Relaxed point defects in In2TeS5 (P1)

Each is one defect in a periodic cell, named by the atoms that it adds and removes. Nearby atoms may have rearranged, and its site needn't be the most stable one. Unless it was free, the lattice is the bulk crystal's, which may come from another functional.

One Te vacancy (In16S40Te7), relaxed in r2SCAN+rVV10:
63
Lattice="-5.0357 -4.5194 -10.9904 -6.6187 -11.5583 0.4915 -20.0211 -11.3098 1.052" pbc="T T T"
In -18.174 -16.023 -9.995
S -9.605 -12.296 -9.959
S -19.382 -18.117 -9.921
In -24.808 -16.05 -9.743
In -28.199 -21.7 -9.377
S -13.473 -13.922 -9.337
Te -10.259 -7.935 -8.817
S -16.021 -17.298 -8.475
Te -23.753 -19.535 -8.391
S -11.806 -14.791 -8.364
S -22.877 -17.348 -8.299
Te -20.322 -13.63 -8.295
S -8.258 -9.129 -8.167
S -26.066 -22.999 -7.948
S -21.826 -20.811 -7.758
S -18.361 -14.888 -7.687
S -13.844 -13.444 -6.147
S -10.296 -7.517 -6.118
S -10.523 -11.828 -5.828
S -7.108 -6.113 -5.83
S -23.772 -19.219 -5.616
In -12.538 -15.403 -5.62
S -20.321 -13.217 -5.608
In -9.174 -9.699 -5.589
S -17.206 -11.8 -5.387
S -20.531 -17.504 -5.274
S -13.501 -10.079 -5.29
In -22.485 -21.247 -4.999
In -19.168 -15.375 -5.033
In -12.425 -7.947 -4.942
S -23.596 -15.701 -4.846
In -15.637 -13.735 -4.575
S -6.989 -10.022 -4.57
In -22.48 -13.596 -4.456
S -16.948 -15.726 -4.133
In -25.626 -19.425 -4.01
Te -7.623 -5.609 -3.382
Te -11.329 -11.549 -3.348
S -10.481 -9.361 -3.265
S -13.439 -15 -2.982
Te -17.764 -11.342 -2.889
Te -21.344 -17.209 -2.83
S -5.565 -6.805 -2.802
S -20.513 -15.025 -2.735
S -9.414 -12.868 -2.715
S -23.504 -20.709 -2.535
S -15.757 -12.525 -2.285
S -19.438 -18.517 -2.162
S -11.247 -11.257 -0.574
In -6.433 -7.668 -0.493
S -7.913 -9.676 -0.355
S -7.698 -5.519 -0.449
S -4.615 -3.907 -0.313
S -17.801 -10.998 -0.166
S -21.324 -16.975 -0.017
S -17.983 -15.264 0.093
In -9.983 -13.274 0.091
S -14.678 -9.577 0.184
In -16.578 -13.133 0.288
S -11.04 -7.862 0.373
In -9.987 -5.717 0.369
In -20.006 -18.981 0.588
S -21.035 -13.541 0.868

Mn in place of one In atom (In11MnS30Te6, charge +2, atomic moments summing to 2.1 μB), loosely relaxed in r2SCAN+rVV10:
48
Lattice="10.0106 5.6549 -0.526 -0.0826 11.6825 -0.2113 -4.9748 -1.1355 11.5164" pbc="T T T"
In 6.771 11.455 -0.313
S 5.326 9.572 0.097
Mn 0.137 11.494 0.115
S 8.878 9.894 1.161
Te 7.939 7.757 1.261
Te 4.802 13.929 1.348
S 5.725 4.435 1.443
S 1.793 10.335 1.417
Te 1.108 8.038 1.479
S 6.766 12.677 1.95
S 3.13 6.887 1.998
S -0.14 0.748 2.321
S 4.723 14.203 4.087
S 1.236 8.353 4.191
S -1.953 2.54 4.457
S 4.437 9.959 4.46
In 5.83 12.053 4.623
S 1.232 4.152 4.804
In 2.525 6.307 4.8
S -2.167 10.038 4.845
S 4.904 5.86 4.971
In 5.943 8.026 5.234
S 1.482 11.784 5.169
In -0.782 0.545 5.362
In 2.659 13.887 5.428
S -1.872 5.91 5.666
In -0.662 7.986 5.749
Te 3.742 10.275 6.987
S 4.63 12.452 7.017
Te -3.088 10.417 7.096
S 1.446 6.776 7.215
Te 0.499 4.6 7.279
S -2.067 0.874 7.589
S 5.677 8.96 7.567
S 2.438 3.32 7.939
S -1.115 9.222 7.964
S 3.784 10.438 9.748
S 0.436 5.059 9.981
S -3.273 10.733 10.161
In 5.053 8.35 10.333
S 0.376 12.342 10.331
S 3.915 5.984 10.388
In 1.593 2.908 10.509
S -3.205 6.65 10.454
In -1.757 8.719 10.487
S 4 14.286 10.763
S -2.57 2.462 11.179
In -1.697 4.707 11.179

Mn in place of one In atom (In11MnS30Te6, atomic moments summing to 3.7 μB), relaxed in r2SCAN+rVV10:
48
Lattice="10.0106 5.6549 -0.526 -0.0826 11.6825 -0.2113 -4.9748 -1.1355 11.5164" pbc="T T T"
In 6.849 11.474 -0.302
In 3.508 5.816 -0.185
S 5.527 9.467 -0.092
Mn 0.346 11.583 0.115
Te 8.021 7.744 1.239
S 8.925 9.92 1.196
Te 4.671 13.855 1.237
Te 1.066 8.059 1.258
S 1.941 10.283 1.362
S 5.614 4.357 1.463
S 3.109 6.952 2.032
S 6.64 12.648 1.957
S -0.109 0.816 2.467
S 7.876 8.183 3.902
S 4.506 14.12 3.99
S 1.039 8.347 4.08
S 7.642 15.699 4.354
S 4.326 9.924 4.529
In 5.7 12.045 4.622
In 2.363 6.351 4.731
S 1.063 4.177 4.795
In -0.911 0.469 5.142
S 4.685 5.837 5.165
In 5.823 7.949 5.268
In 2.472 13.906 5.372
S 1.324 11.791 5.475
In -0.876 8.06 5.596
S -2.011 5.945 5.723
S 4.587 12.47 7.02
Te 3.753 10.284 7.069
S 1.341 6.814 7.188
Te 0.526 4.61 7.338
Te -3.002 10.469 7.407
S -2.059 0.958 7.503
S 5.708 8.981 7.587
S 2.49 3.343 7.874
S -0.989 9.214 7.902
S 3.898 10.513 9.815
S 0.63 4.955 10.045
S -2.896 10.814 10.108
S 0.448 12.324 10.285
S 4.07 6.08 10.357
S -2.993 6.586 10.375
In 5.123 8.396 10.375
In -1.627 8.717 10.477
In 1.829 2.816 10.622
S 4.118 14.174 10.692
S -2.499 2.507 11.189

Mn in place of one In atom (In11MnS30Te6, charge -2, atomic moments summing to 3.7 μB), loosely relaxed in r2SCAN+rVV10:
48
Lattice="10.0106 5.6549 -0.526 -0.0826 11.6825 -0.2113 -4.9748 -1.1355 11.5164" pbc="T T T"
S 9.233 15.525 -0.457
In 6.895 11.474 -0.346
In 3.718 5.789 0.045
Mn 0.61 11.867 0.178
Te 8.103 7.846 1.107
Te 4.495 13.813 1.142
S 8.95 10.079 1.192
Te 1.068 7.852 1.305
S 2.509 11.193 1.37
S 5.623 4.289 1.507
S 6.418 12.518 1.907
S 3.177 6.869 2.217
S 0.043 1.079 2.47
S 7.755 8.084 3.817
S 4.321 14.008 3.904
S 0.949 8.249 4.116
S 7.539 15.629 4.136
S 4.253 9.808 4.486
In 5.589 11.948 4.519
In 2.25 6.244 4.738
S 0.923 4.092 4.88
In -1.021 0.354 5.027
In 5.744 7.834 5.246
S 4.531 5.776 5.417
In 2.35 13.835 5.383
In -1.044 8.049 5.501
S 1.151 11.767 5.645
S -2.12 5.892 5.654
S 4.511 12.417 6.924
Te 3.688 10.222 7.066
S 1.301 6.756 7.254
S -2.2 0.863 7.379
Te -3.096 10.337 7.381
Te 0.561 4.57 7.494
S 5.662 8.966 7.559
S -1.103 9.092 7.811
S 2.532 3.262 7.904
S 3.919 10.671 9.735
S -2.846 10.754 9.913
S 0.786 4.914 10.141
S 4.205 6.269 10.306
S 0.524 12.37 10.256
In 5.193 8.613 10.387
S -2.78 6.558 10.521
In 2.009 2.802 10.775
S 0.768 8.253 10.855
In -1.628 8.766 10.904
S -2.433 2.585 11.052

Mn in place of one In atom (In11MnS30Te6, charge -1, atomic moments summing to 3.1 μB), relaxed in r2SCAN+rVV10:
48
Lattice="10.0106 5.6549 -0.526 -0.0826 11.6825 -0.2113 -4.9748 -1.1355 11.5164" pbc="T T T"
S 9.162 15.399 -0.666
S 5.589 9.415 -0.254
In 6.874 11.444 -0.299
In 3.609 5.812 -0.096
Mn 0.455 11.664 0.15
Te 1.016 7.82 1.215
Te 8.069 7.769 1.191
S 8.928 9.984 1.193
Te 4.647 13.843 1.179
S 1.984 10.49 1.319
S 5.637 4.325 1.461
S 6.6 12.623 1.94
S 3.172 7.002 2.072
S -0.023 0.941 2.485
S 7.836 8.156 3.882
S 4.435 14.066 3.945
S 0.942 8.291 4.026
S 7.584 15.689 4.309
S 4.295 9.879 4.511
In 5.655 12.006 4.596
In 2.327 6.354 4.683
S 1.03 4.166 4.8
In -0.956 0.421 5.088
S 4.618 5.822 5.251
In 5.801 7.91 5.26
In 2.419 13.88 5.354
In -0.956 8.085 5.572
S 1.247 11.793 5.596
S -2.058 5.943 5.733
S 4.549 12.45 6.995
Te 3.735 10.256 7.074
S 1.33 6.819 7.185
Te 0.553 4.62 7.357
S -2.081 0.959 7.468
Te -3.009 10.468 7.49
S 5.694 8.964 7.581
S 2.53 3.349 7.853
S -1.041 9.154 7.919
S 3.892 10.551 9.776
S 0.697 4.934 10.062
S -2.823 10.879 10.071
S 4.115 6.147 10.345
S 0.516 12.336 10.258
S -2.934 6.519 10.397
In 5.149 8.462 10.392
In 1.922 2.813 10.611
In -1.691 8.725 10.659
S -2.479 2.543 11.214

Mn in place of one In atom (In11MnS30Te6, charge +1, atomic moments summing to 2.9 μB), relaxed in r2SCAN+rVV10:
48
Lattice="10.0106 5.6549 -0.526 -0.0826 11.6825 -0.2113 -4.9748 -1.1355 11.5164" pbc="T T T"
In 6.793 11.487 -0.306
S 5.372 9.575 0.054
Mn 0.222 11.546 0.101
Te 7.902 7.745 1.242
S 8.892 9.874 1.188
Te 4.745 13.908 1.33
Te 1.117 8.071 1.397
S 1.855 10.348 1.392
S 5.634 4.427 1.487
S 3.132 6.92 2.014
S 6.723 12.684 1.965
S -0.316 0.627 2.385
S 7.964 8.197 3.898
S 4.652 14.176 4.068
S 1.196 8.354 4.155
S 4.409 9.942 4.49
In 5.797 12.052 4.627
S 1.165 4.152 4.807
In 2.464 6.31 4.788
S -2.221 10.024 4.839
S 4.823 5.842 5.049
In -0.828 0.512 5.212
In 5.906 7.981 5.268
S 1.437 11.786 5.263
In 2.6 13.895 5.429
S -1.908 5.924 5.68
In -0.723 8.015 5.672
Te 3.745 10.278 7.002
S 4.623 12.453 7.022
S 1.418 6.794 7.212
Te -3.029 10.428 7.204
Te 0.528 4.604 7.311
S -2.036 0.905 7.519
S 5.682 8.966 7.585
S 2.461 3.322 7.93
S -1.024 9.224 7.923
S 3.817 10.477 9.783
S 0.523 5.025 10.021
S -3.177 10.711 10.049
S 0.415 12.378 10.333
S 3.97 6.027 10.375
S -3.108 6.62 10.424
In 5.062 8.375 10.372
In -1.713 8.729 10.453
In 1.724 2.908 10.626
S 4.073 14.251 10.704
S -2.556 2.476 11.18
In -1.601 4.689 11.243

Mn in place of one In atom (In11MnS30Te6, charge +3, atomic moments summing to 1.5 μB), loosely relaxed in r2SCAN+rVV10:
48
Lattice="10.0106 5.6549 -0.526 -0.0826 11.6825 -0.2113 -4.9748 -1.1355 11.5164" pbc="T T T"
In 6.685 11.445 -0.344
S 5.191 9.59 0.151
Mn 0.118 11.473 0.157
S 8.819 9.927 1.145
Te 7.92 7.768 1.317
S 1.776 10.339 1.435
Te 4.769 13.958 1.386
S 5.708 4.447 1.479
Te 1.107 8.034 1.527
S 6.699 12.628 1.943
S 3.135 6.862 1.972
S -0.155 0.771 2.355
S 4.79 14.228 4.141
S 1.336 8.35 4.212
S 4.516 9.958 4.441
S -1.868 2.589 4.5
In 5.876 12.064 4.636
S 1.305 4.131 4.784
In 2.601 6.275 4.82
S -2.1 10.065 4.796
S 4.998 5.876 4.928
S 1.551 11.774 5.107
In 6.03 8.036 5.259
In -0.71 0.557 5.359
In 2.73 13.858 5.478
S -1.792 5.945 5.556
In -0.589 8.025 5.753
Te 3.732 10.243 6.926
Te -3.069 10.45 7.021
S 4.657 12.408 7.03
Te 0.527 4.575 7.215
S 1.483 6.751 7.211
S -2.011 0.875 7.601
S 5.676 8.962 7.584
S -1.087 9.254 7.941
S 2.431 3.299 7.954
S 3.679 10.405 9.699
S 0.369 5.051 9.94
S -3.32 10.719 10.168
In 4.943 8.327 10.304
S 3.848 5.98 10.444
In -1.839 8.687 10.374
S 0.297 12.377 10.383
S -3.3 6.637 10.461
In 1.575 2.944 10.556
S 3.963 14.247 10.822
In -1.751 4.727 11.14
S -2.66 2.47 11.222

Mn in place of one In atom (In11MnS30Te6, charge +4, atomic moments summing to 3.3 μB), loosely relaxed in r2SCAN+rVV10:
48
Lattice="10.0106 5.6549 -0.526 -0.0826 11.6825 -0.2113 -4.9748 -1.1355 11.5164" pbc="T T T"
In 6.773 11.503 -0.345
In 3.515 5.76 -0.176
In 0.202 11.514 0.032
Te 4.632 13.894 1.286
Te 7.885 7.889 1.376
Te 1.256 8.111 1.418
S 8.878 10.015 1.402
S 2.19 10.321 1.394
S 5.663 4.371 1.485
S 6.486 12.502 1.958
S 3.237 6.899 2.085
S -0.339 0.821 2.748
S 4.562 14.166 4.05
S 1.224 8.448 4.165
S -2.023 2.501 4.661
S 1.047 4.233 4.666
In 2.461 6.325 4.708
S 4.328 9.905 4.687
S -2.12 10.357 4.676
In 5.625 12.044 4.775
Mn -0.999 0.55 5.03
S -1.981 5.903 5.248
S 4.796 5.857 5.222
In 2.477 2.261 5.387
In 5.868 8.016 5.46
S 0.952 11.93 5.461
In -0.599 7.854 5.689
S 4.587 12.492 7.115
S -1.827 0.883 7.209
Te 0.451 4.504 7.246
S 1.348 6.708 7.164
Te -2.928 10.42 7.235
Te 3.795 10.284 7.264
S 2.375 3.19 7.757
S 5.753 8.991 7.779
S -0.981 9.141 7.778
S 0.556 4.859 9.923
S 3.927 10.625 9.945
S -2.89 10.773 9.855
S 0.304 12.328 10.333
S 3.793 6.295 10.538
S -2.968 6.576 10.484
In -1.61 8.712 10.515
In 1.735 2.781 10.608
In 5.063 8.504 10.583
S 4.028 13.96 10.62
S 0.729 8.22 10.898
S -2.552 2.442 11.287

Mn in place of one In atom (In11MnS30Te6, charge -3, atomic moments summing to 1.1 μB), loosely relaxed in r2SCAN+rVV10:
48
Lattice="10.0106 5.6549 -0.526 -0.0826 11.6825 -0.2113 -4.9748 -1.1355 11.5164" pbc="T T T"
In 9.804 17.176 -0.516
S 8.582 15.094 -0.386
In 6.524 11.347 -0.336
In 3.157 5.632 -0.19
S 1.782 3.764 0.496
S 8.515 10.266 1.196
S 5.384 4.361 1.509
Te 7.756 8.102 1.475
S 1.861 10.212 1.485
Te 4.563 13.837 1.527
Te 1.179 7.963 1.599
S 6.571 12.602 1.876
S 3.225 6.87 2.068
S -0.208 1.226 2.479
S 4.798 9.906 3.909
S 4.958 14.224 4.16
S 1.224 8.332 4.315
S 1.673 12.063 4.437
S -1.955 2.629 4.555
S 1.486 4.111 4.728
S -1.65 10.864 4.714
In 5.868 11.935 4.696
Mn -0.363 1.04 4.823
S 4.984 6.068 5.054
In 2.588 6.395 5.126
In 5.814 8.326 5.467
In 2.945 13.781 5.608
S -1.781 5.979 5.695
In -0.327 7.817 6.255
Te -2.773 10.687 6.822
S -0.268 1.662 6.967
Te 0.456 4.081 7.019
S 4.579 12.258 7.003
Te 2.986 10.452 7.259
S 1.623 6.752 7.407
S -0.903 9.517 7.925
S 2.564 3.363 7.959
S -3.432 2.958 8.298
S 3.546 10.079 9.574
In 5.171 8.005 9.683
S 0.119 4.594 9.839
S -3.384 10.664 9.896
S 3.483 6.293 10.352
S 0.048 12.193 10.403
S -3.287 6.495 10.527
In -2.04 8.726 10.523
In 1.426 2.667 10.613
S 0.248 8.181 11.084

Mn in place of one In atom (In11MnS30Te6, charge -4), loosely relaxed in r2SCAN+rVV10:
48
Lattice="10.0106 5.6549 -0.526 -0.0826 11.6825 -0.2113 -4.9748 -1.1355 11.5164" pbc="T T T"
S 2.626 3.85 -0.155
In 7.055 11.503 -0.076
In 0.248 4.236 -0.039
In 3.999 5.883 0.147
In 0.499 11.636 0.285
Te 1.14 7.724 1.213
Te 7.761 7.757 1.247
Te 4.609 13.873 1.151
S 6.245 5.351 1.316
S 8.827 10.197 1.437
S 2.507 10.952 1.534
S 6.57 12.688 2.048
S 3.27 7.102 2.252
S -0.448 0.818 2.807
S 4.384 14.01 3.94
S 7.627 7.941 3.963
S 0.843 8.253 3.994
S 7.732 15.836 4.187
S 0.948 4.137 4.406
In 5.483 11.855 4.516
In 2.248 6.266 4.582
S 4.185 9.72 4.654
Mn -1.258 0.461 4.949
In 2.251 2.117 5.127
In -1.007 7.843 5.492
In 5.72 7.793 5.525
S -2.224 5.755 5.639
S 4.405 5.786 5.594
S 0.589 12.12 5.705
S 1.088 6.607 7.019
S 4.536 12.386 6.988
S -2.106 0.699 7.054
Te 0.461 4.339 7.168
Te -3.141 10.183 7.274
Te 3.787 10.218 7.338
S 2.48 3.151 7.483
S -1.182 8.919 7.737
S 5.748 8.935 7.771
S 0.65 4.713 9.676
S -2.814 10.834 9.776
S 4.063 10.696 9.904
S 0.712 12.46 10.352
S 4.313 14.197 10.43
S 4.155 6.446 10.575
S -2.544 6.587 10.557
S 0.805 8.437 10.703
In 2.04 2.94 10.784
In -1.57 8.947 10.924

One interstitial H atom (HIn12S30Te6, charge +1), relaxed in r2SCAN+rVV10:
49
Lattice="10.0106 5.6549 -0.526 -0.0826 11.6825 -0.2113 -4.9748 -1.1355 11.5164" pbc="T T T"
In 6.817 11.524 -0.392
In 3.466 5.742 -0.125
In 0.067 11.602 -0.147
Te 7.891 7.94 1.162
S 8.865 10.076 1.218
Te 4.579 13.805 1.22
S 5.533 4.312 1.485
Te 1.275 8.082 1.532
S 2.163 10.269 1.51
S 6.533 12.57 1.893
S 3.216 6.807 2.168
S -0.181 0.974 2.379
S 7.849 8.29 3.894
S 4.566 14.11 3.965
H 1.744 11.362 4.208
S 1.262 8.393 4.263
S 7.702 15.625 4.258
S 4.387 9.974 4.554
In 5.793 12.048 4.633
S 1.1 4.144 4.777
In -1.069 0.478 4.905
In 2.454 6.283 4.868
S 4.784 5.844 5.319
In 5.854 7.995 5.31
S 1.291 11.821 5.401
In 2.609 14.003 5.391
S -1.88 5.942 5.528
In -0.759 8.064 5.638
S 4.668 12.537 7.009
Te 3.855 10.333 7.134
S 1.34 6.697 7.247
Te 0.423 4.537 7.312
Te -2.887 10.452 7.33
S -1.886 0.928 7.394
S 5.806 9.052 7.627
S 2.353 3.209 7.904
S -0.942 9.168 7.913
S 3.918 10.655 9.799
S 0.529 4.883 10.015
S -2.85 10.796 10.036
S 3.715 6.411 10.228
S 0.33 12.319 10.267
In 5.068 8.529 10.4
S -2.987 6.577 10.557
In -1.644 8.697 10.638
In 1.713 2.791 10.669
S 3.978 14.003 10.746
S 0.71 8.265 10.977
S -2.598 2.464 11.252

One interstitial H atom (HIn12S30Te6, charge -1), loosely relaxed in r2SCAN+rVV10:
49
Lattice="10.0106 5.6549 -0.526 -0.0826 11.6825 -0.2113 -4.9748 -1.1355 11.5164" pbc="T T T"
In 6.901 11.526 -0.242
S 2.412 3.636 -0.14
In 3.644 5.713 0.041
In 0.126 11.661 -0.035
Te 4.378 13.501 1.14
Te 8.056 8.014 1.288
S 8.989 10.164 1.289
H 6.413 5.915 1.418
S 5.776 4.751 1.536
Te 1.261 8.067 1.484
S 2.18 10.252 1.556
S 6.557 12.689 1.951
S 3.204 6.867 2.255
S -0.073 1.009 2.473
S 4.359 14.049 3.872
S 7.897 8.188 4.009
S 1.117 8.324 4.249
S 7.636 15.64 4.352
In 5.693 12.065 4.506
S 4.353 9.909 4.571
S 1.032 4.124 4.748
In 2.363 6.249 4.856
In -0.938 0.419 5.174
In 5.825 7.954 5.344
In 2.419 13.844 5.333
S 4.684 5.844 5.432
S 1.307 11.7 5.425
In -0.869 8.036 5.668
S -2.064 5.959 5.778
S 4.642 12.522 6.998
Te 3.813 10.356 7.119
S 1.254 6.673 7.24
Te 0.424 4.468 7.325
Te -2.97 10.391 7.434
S -2.041 0.899 7.529
S 5.779 9.058 7.648
S 2.392 3.21 7.844
S -0.99 9.151 7.974
S 3.929 10.685 9.84
S 0.553 4.821 9.95
S -2.83 10.816 10.086
S 3.777 6.463 10.299
S 0.428 12.275 10.273
In 5.127 8.586 10.379
S -2.839 6.563 10.598
S 4.054 14.059 10.702
In 1.737 2.762 10.79
In -1.582 8.757 10.753
S 0.757 8.281 11.097

One interstitial H atom (HIn12S30Te6, atomic moments summing to 0.6 μB), relaxed in r2SCAN+rVV10:
49
Lattice="10.0106 5.6549 -0.526 -0.0826 11.6825 -0.2113 -4.9748 -1.1355 11.5164" pbc="T T T"
In 7.024 11.549 -0.259
In 0.24 11.622 -0.103
In 3.841 5.696 0.13
Te 7.854 7.871 1.058
Te 4.537 13.636 1.079
S 8.909 9.981 1.246
Te 1.306 8.08 1.393
S 5.828 4.687 1.486
S 2.237 10.267 1.496
S 6.575 12.65 1.947
S 3.21 6.902 2.283
S -0.255 0.895 2.396
S 7.65 8.178 3.809
S 4.358 14.028 3.828
S 1.016 8.386 4.174
H 1.599 11.274 4.257
S 7.508 15.576 4.329
In 5.622 12.05 4.628
S 0.888 4.222 4.655
S 4.228 9.944 4.652
In 2.286 6.315 4.812
In -1.221 0.404 4.891
In 5.706 7.949 5.318
In 2.432 2.406 5.366
S 1.156 11.832 5.409
S 4.568 5.846 5.507
S -2.083 5.883 5.622
In -0.932 7.986 5.613
S 4.649 12.557 7.04
S 1.196 6.719 7.199
Te 3.884 10.365 7.253
S -1.969 0.924 7.379
Te 0.389 4.51 7.372
Te -2.948 10.446 7.414
S 5.835 9.034 7.632
S 2.35 3.168 7.722
S -0.996 9.143 7.888
S 0.687 4.834 9.917
S 4.122 10.703 9.919
S -2.688 10.878 10.077
S 3.881 6.418 10.19
S 0.571 12.336 10.249
S 4.188 14.041 10.46
S -2.684 6.534 10.58
In -1.502 8.749 10.65
In 1.899 2.826 10.855
S 0.871 8.33 10.879
In -4.792 2.884 10.987
S -2.438 2.527 11.322

One interstitial Ag atom (AgIn12S30Te6, charge +1), loosely relaxed in r2SCAN+rVV10:
49
Lattice="10.0106 5.6549 -0.526 -0.0826 11.6825 -0.2113 -4.9748 -1.1355 11.5164" pbc="T T T"
In 6.924 11.495 -0.269
In 3.624 5.678 -0.088
In 0.149 11.621 -0.087
Te 1.168 7.917 1.171
Te 7.902 7.88 1.152
Te 4.562 13.773 1.154
S 8.912 10.008 1.264
S 2.103 10.109 1.395
S 5.6 4.246 1.47
S 6.473 12.53 1.983
S 3.076 6.75 2.107
S -0.211 0.905 2.446
Ag 1.929 10.505 3.821
S 7.676 8.211 3.876
S 4.309 14.059 3.91
S 0.814 8.131 4.004
S 7.52 15.669 4.364
S 4.274 9.911 4.687
In 5.589 12.08 4.656
S 0.883 4.13 4.837
In 2.249 6.26 4.811
In -1.116 0.499 5.038
S 4.558 5.791 5.321
In 5.744 7.875 5.396
In 2.43 2.231 5.582
In -0.999 8.024 5.668
S 1.064 11.864 5.703
S -2.17 5.945 5.861
S 4.501 12.565 7.047
S 1.204 6.79 7.21
Te 3.773 10.352 7.269
Te 0.422 4.576 7.385
Te -3 10.463 7.413
S -2.167 0.991 7.475
S 5.744 9.064 7.664
S 2.425 3.353 7.863
S -0.956 9.282 7.887
S 4.025 10.68 9.927
S 0.672 4.924 10.091
S -2.758 10.83 10.125
S 3.801 6.401 10.222
S 0.452 12.272 10.25
S -2.836 6.536 10.372
In 5.148 8.502 10.431
In -1.536 8.697 10.507
In 1.796 2.759 10.61
S 4.088 14.017 10.587
S 0.795 8.262 10.957
S -2.491 2.436 11.152

One interstitial Ag atom (AgIn12S30Te6, charge +3), loosely relaxed in r2SCAN+rVV10:
49
Lattice="10.0106 5.6549 -0.526 -0.0826 11.6825 -0.2113 -4.9748 -1.1355 11.5164" pbc="T T T"
In 7.172 11.554 -0.176
In 3.775 5.855 -0.011
In 0.512 11.707 0.201
Te 7.885 8.007 0.702
Te 4.471 13.809 0.99
S 8.901 10.079 1.303
Te 1.306 8.104 1.42
S 5.716 4.223 1.521
S 2.399 10.205 1.628
S 6.213 12.418 1.988
S 3.182 6.761 2.275
S -0.194 1.233 2.46
S 6.611 6.869 3.433
Ag 5.334 4.814 3.828
S 4.195 14.285 3.854
S 1.006 8.34 4.196
S 7.653 15.498 4.536
In 5.659 12.161 4.633
S 4.337 9.924 4.691
In -1.028 0.345 4.829
In 2.154 6.255 4.757
S 0.745 4.142 5.006
S 1.242 11.717 5.268
In 5.777 7.913 5.55
In 2.326 2.2 5.62
S -2.086 5.88 5.724
S 4.381 5.79 5.801
In -0.819 7.928 5.839
S 4.513 12.646 6.927
Te 3.786 10.41 7.141
S -1.918 1.125 7.277
S 1.307 6.798 7.293
Te 0.453 4.626 7.539
Te -2.709 10.575 7.545
S 5.792 9.197 7.695
S 2.472 3.363 7.882
S -0.754 9.334 8.01
S 4.151 10.898 9.927
S 4.119 6.539 10.137
S 0.941 5.007 10.305
S -2.462 10.975 10.29
S 0.637 12.429 10.3
In 2.125 2.826 10.488
S -2.659 6.64 10.559
S 1.064 8.367 10.625
S 4.398 14.167 10.636
In -1.359 8.775 10.778
S -2.313 2.627 11.028
In -4.696 3.121 10.981

One interstitial Ag atom (AgIn12S30Te6, charge -1), loosely relaxed in r2SCAN+rVV10:
49
Lattice="10.0106 5.6549 -0.526 -0.0826 11.6825 -0.2113 -4.9748 -1.1355 11.5164" pbc="T T T"
In 7.024 11.488 -0.198
In 0.143 11.656 -0.062
S 2.466 3.714 -0.038
In 3.782 5.771 0.076
Te 4.447 13.537 1.001
Te 7.898 7.901 1.168
S 6.075 5.303 1.301
S 8.936 10.083 1.256
Te 1.275 8.085 1.482
S 2.202 10.272 1.567
S 6.578 12.705 1.941
S 3.21 6.894 2.323
S -0.177 0.976 2.418
Ag 5.463 4.72 3.554
S 4.294 13.985 3.774
S 7.791 8.112 3.919
S 1.021 8.338 4.226
S 7.647 15.591 4.387
In 5.655 12.008 4.463
S 0.963 4.099 4.567
S 4.297 9.872 4.567
In 2.241 6.221 4.748
In -0.961 0.403 5.098
In 5.796 7.951 5.34
S 1.283 11.691 5.349
In 2.397 2.184 5.396
S 4.533 5.878 5.612
S -2.107 5.855 5.718
In -0.895 7.917 5.715
S 4.67 12.512 6.94
S 1.16 6.607 7.159
Te 3.836 10.355 7.153
Te 0.389 4.368 7.271
S -2.029 0.901 7.491
Te -2.944 10.398 7.503
S 5.794 9.027 7.639
S 2.417 3.188 7.689
S -0.988 9.122 7.981
S 0.558 4.707 9.786
S 4.026 10.682 9.834
S -2.767 10.867 10.107
S 3.794 6.437 10.224
S 0.581 12.273 10.218
In 5.164 8.563 10.451
S 4.15 14.037 10.529
S -2.723 6.564 10.631
In 1.832 2.775 10.825
In -1.533 8.796 10.8
S 0.814 8.292 10.96

One interstitial Ag atom (AgIn12S30Te6, atomic moments summing to 0.6 μB), loosely relaxed in r2SCAN+rVV10:
49
Lattice="10.0106 5.6549 -0.526 -0.0826 11.6825 -0.2113 -4.9748 -1.1355 11.5164" pbc="T T T"
In 6.895 11.485 -0.301
In 3.64 5.706 -0.018
In 0.268 11.581 0.053
Te 1.117 7.793 1.184
Te 7.906 7.904 1.163
Te 4.517 13.734 1.161
S 8.9 10.05 1.256
S 2.281 10.511 1.371
S 5.573 4.209 1.493
S 6.43 12.484 1.961
S 3.162 6.878 2.143
S -0.207 0.984 2.52
Ag 1.938 10.601 3.763
S 7.655 8.229 3.894
S 4.305 14.008 3.915
S 0.849 8.179 4.008
S 7.511 15.68 4.257
S 4.264 9.868 4.657
In 5.59 12.019 4.654
S 0.898 4.118 4.842
In 2.247 6.27 4.766
In -1.136 0.487 5.022
S 4.532 5.763 5.346
In 5.722 7.84 5.378
In 2.35 13.886 5.392
In -1.031 8.082 5.578
S 1.048 11.849 5.722
S -2.132 5.954 5.776
S 4.492 12.503 7.034
S 1.24 6.782 7.205
Te 3.721 10.298 7.251
S -2.194 0.951 7.441
Te 0.453 4.588 7.388
Te -3.028 10.41 7.416
S 5.692 9.015 7.66
S -0.995 9.214 7.842
S 2.44 3.329 7.878
S 3.976 10.677 9.867
S -2.792 10.795 9.984
S 0.679 4.906 10.117
S 0.43 12.277 10.249
S 3.881 6.368 10.291
S -2.82 6.526 10.417
In 5.142 8.533 10.439
In 1.801 2.754 10.654
In -1.556 8.708 10.652
S 4.085 14.029 10.694
S 0.818 8.244 10.832
S -2.502 2.475 11.197
